Relaxed structures from a DFT study of HfCl4 adsorbed on Si(111), with one F on each top Si atom

They can include metastable forms and reference structures, such as a clean host or a free molecule. Learned potentials proposed many of the starting structures, and made any amorphous part.

A slab (Cl4F9H9HfSi54), relaxed in r2SCAN+rVV10 with the first 27 atoms held:
77
Lattice="11.531 0 0 -5.7655 9.9862 0 0 0 31" pbc="T T F"
H 1.922 1.11 5
H 5.766 1.11 5
H 9.609 1.11 5
H 0 4.438 5
H 3.844 4.438 5
H 7.687 4.438 5
H -1.922 7.767 5
H 1.922 7.767 5
H 5.766 7.767 5
Si 1.922 1.11 6.495
Si 5.766 1.11 6.495
Si 9.609 1.11 6.495
Si 0 4.438 6.495
Si 3.844 4.438 6.495
Si 7.687 4.438 6.495
Si -1.922 7.767 6.495
Si 1.922 7.767 6.495
Si 5.766 7.767 6.495
Si 0 0 7.28
Si 3.844 0 7.28
Si 7.687 0 7.28
Si -1.922 3.329 7.28
Si 1.922 3.329 7.28
Si 5.766 3.329 7.28
Si -3.844 6.657 7.28
Si 0 6.657 7.28
Si 3.844 6.657 7.28
Si 0.001 -0.001 9.628
Si 3.844 0 9.628
Si 7.688 0 9.628
Si -1.921 3.328 9.628
Si 1.923 3.328 9.628
Si 5.766 3.328 9.63
Si -3.843 6.657 9.628
Si 0 6.657 9.627
Si 3.844 6.657 9.628
Si 0.001 2.219 10.413
Si 3.844 2.218 10.415
Si 7.689 2.218 10.416
Si -1.92 5.547 10.413
Si 1.923 5.547 10.413
Si 5.767 5.547 10.416
Si -3.842 8.876 10.413
Si 0.001 8.875 10.412
Si 3.845 8.876 10.413
Si 0.001 2.219 12.768
Si 3.842 2.217 12.772
Si 7.69 2.217 12.772
Si -1.92 5.548 12.767
Si 1.921 5.548 12.767
Si 5.766 5.549 12.772
Si -3.843 8.876 12.768
Si 0.001 8.873 12.766
Si 3.844 8.876 12.768
Si 1.92 1.107 13.528
Si 5.767 1.106 13.521
Si 9.613 1.107 13.528
Si 0.001 4.437 13.527
Si 3.843 4.438 13.522
Si 7.69 4.438 13.522
Si -1.921 7.766 13.527
Si 1.923 7.766 13.527
Si 5.767 7.768 13.529
F 1.91 1.1 15.13
F 5.767 1.098 15.124
F 9.624 1.101 15.13
F 0.002 4.437 15.13
F 3.838 4.441 15.125
F 7.696 4.441 15.125
F -1.919 7.766 15.13
F 1.923 7.766 15.13
F 5.767 7.778 15.131
Cl 3.881 2.219 17.633
Cl 7.653 2.22 17.634
Cl 5.766 5.483 17.655
Hf 5.766 3.302 18.391
Cl 5.766 3.285 20.69

A slab (Cl4F9H9HfSi54), relaxed in r2SCAN+rVV10 with the first 27 atoms held:
77
Lattice="11.531 0 0 -5.7655 9.9862 0 0 0 31" pbc="T T F"
H 1.922 1.11 5
H 5.766 1.11 5
H 9.609 1.11 5
H 0 4.438 5
H 3.844 4.438 5
H 7.687 4.438 5
H -1.922 7.767 5
H 1.922 7.767 5
H 5.766 7.767 5
Si 1.922 1.11 6.495
Si 5.766 1.11 6.495
Si 9.609 1.11 6.495
Si 0 4.438 6.495
Si 3.844 4.438 6.495
Si 7.687 4.438 6.495
Si -1.922 7.767 6.495
Si 1.922 7.767 6.495
Si 5.766 7.767 6.495
Si 0 0 7.28
Si 3.844 0 7.28
Si 7.687 0 7.28
Si -1.922 3.329 7.28
Si 1.922 3.329 7.28
Si 5.766 3.329 7.28
Si -3.844 6.657 7.28
Si 0 6.657 7.28
Si 3.844 6.657 7.28
Si 0.001 0 9.629
Si 3.844 0 9.627
Si 7.688 0 9.627
Si -1.921 3.328 9.629
Si 1.922 3.328 9.629
Si 5.766 3.328 9.628
Si -3.843 6.657 9.628
Si 0.001 6.657 9.627
Si 3.844 6.657 9.628
Si 0.001 2.218 10.415
Si 3.845 2.218 10.414
Si 7.688 2.218 10.414
Si -1.92 5.548 10.414
Si 1.923 5.547 10.414
Si 5.766 5.547 10.413
Si -3.842 8.876 10.414
Si 0.001 8.876 10.41
Si 3.844 8.876 10.414
Si 0 2.218 12.771
Si 3.845 2.217 12.77
Si 7.687 2.217 12.77
Si -1.92 5.549 12.77
Si 1.921 5.548 12.77
Si 5.766 5.547 12.768
Si -3.841 8.876 12.77
Si 0.001 8.876 12.763
Si 3.843 8.876 12.77
Si 1.923 1.109 13.529
Si 5.767 1.106 13.527
Si 9.61 1.109 13.529
Si 0.001 4.437 13.529
Si 3.844 4.437 13.522
Si 7.69 4.437 13.521
Si -1.918 7.768 13.527
Si 1.921 7.767 13.527
Si 5.767 7.767 13.521
F 1.924 1.108 15.132
F 5.767 1.093 15.129
F 9.61 1.108 15.132
F 0.002 4.437 15.132
F 3.842 4.435 15.125
F 7.693 4.435 15.124
F -1.906 7.774 15.129
F 1.912 7.772 15.13
F 5.767 7.769 15.125
Cl 7.665 6.631 17.648
Cl 5.779 3.365 17.651
Cl 3.894 6.628 17.664
Hf 5.783 5.54 18.405
Cl 5.794 5.535 20.704

A slab (Cl4F9H9HfSi54), relaxed in r2SCAN+rVV10 with the first 27 atoms held:
77
Lattice="11.531 0 0 -5.7655 9.9862 0 0 0 31" pbc="T T F"
H 1.922 1.11 5
H 5.766 1.11 5
H 9.609 1.11 5
H 0 4.438 5
H 3.844 4.438 5
H 7.687 4.438 5
H -1.922 7.767 5
H 1.922 7.767 5
H 5.766 7.767 5
Si 1.922 1.11 6.495
Si 5.766 1.11 6.495
Si 9.609 1.11 6.495
Si 0 4.438 6.495
Si 3.844 4.438 6.495
Si 7.687 4.438 6.495
Si -1.922 7.767 6.495
Si 1.922 7.767 6.495
Si 5.766 7.767 6.495
Si 0 0 7.28
Si 3.844 0 7.28
Si 7.687 0 7.28
Si -1.922 3.329 7.28
Si 1.922 3.329 7.28
Si 5.766 3.329 7.28
Si -3.844 6.657 7.28
Si 0 6.657 7.28
Si 3.844 6.657 7.28
Si 0.001 0.001 9.646
Si -1.912 3.33 9.63
Si 1.915 3.325 9.627
Si 5.768 3.327 9.604
Si -3.843 6.67 9.633
Si -0.001 6.657 9.627
Si 3.846 6.664 9.628
Si -1.932 9.976 9.631
Si 1.926 9.976 9.63
Si 3.85 2.218 10.371
Si 7.687 2.219 10.376
Si 1.926 5.547 10.399
Si 5.769 5.538 10.381
Si -1.924 5.551 10.413
Si -0.003 8.876 10.413
Si 0.001 2.218 10.453
Si -3.85 8.881 10.47
Si 3.847 8.877 10.451
Si 3.856 2.224 12.704
Si 7.668 2.229 12.714
Si 1.931 5.543 12.747
Si 5.766 5.538 12.719
Si 0.007 2.221 12.831
Si -1.926 5.553 12.768
Si -0.006 8.877 12.767
Si 3.844 8.87 12.828
Si -3.857 8.889 12.854
Si 5.762 1.117 13.499
Si 9.567 1.132 13.512
Si 3.853 4.428 13.498
Si 7.682 4.435 13.505
Si 0.005 4.462 13.526
Si -1.92 7.765 13.55
Si 1.905 7.751 13.53
Si 1.971 1.147 13.567
Si 5.76 7.713 13.561
F 5.772 1.145 15.101
F 9.309 1.247 15.14
F 2.244 1.329 15.139
F 3.851 4.395 15.099
F 7.679 4.396 15.107
F 0.031 4.524 15.127
F 1.86 7.703 15.13
F -0.008 0.187 15.249
F -1.881 7.742 15.152
Cl 5.709 7.28 15.591
Hf 10.779 0.494 17.007
Cl -0.895 2.722 17.573
Cl 3.112 9.31 17.584
Cl -4.855 9.658 18.367
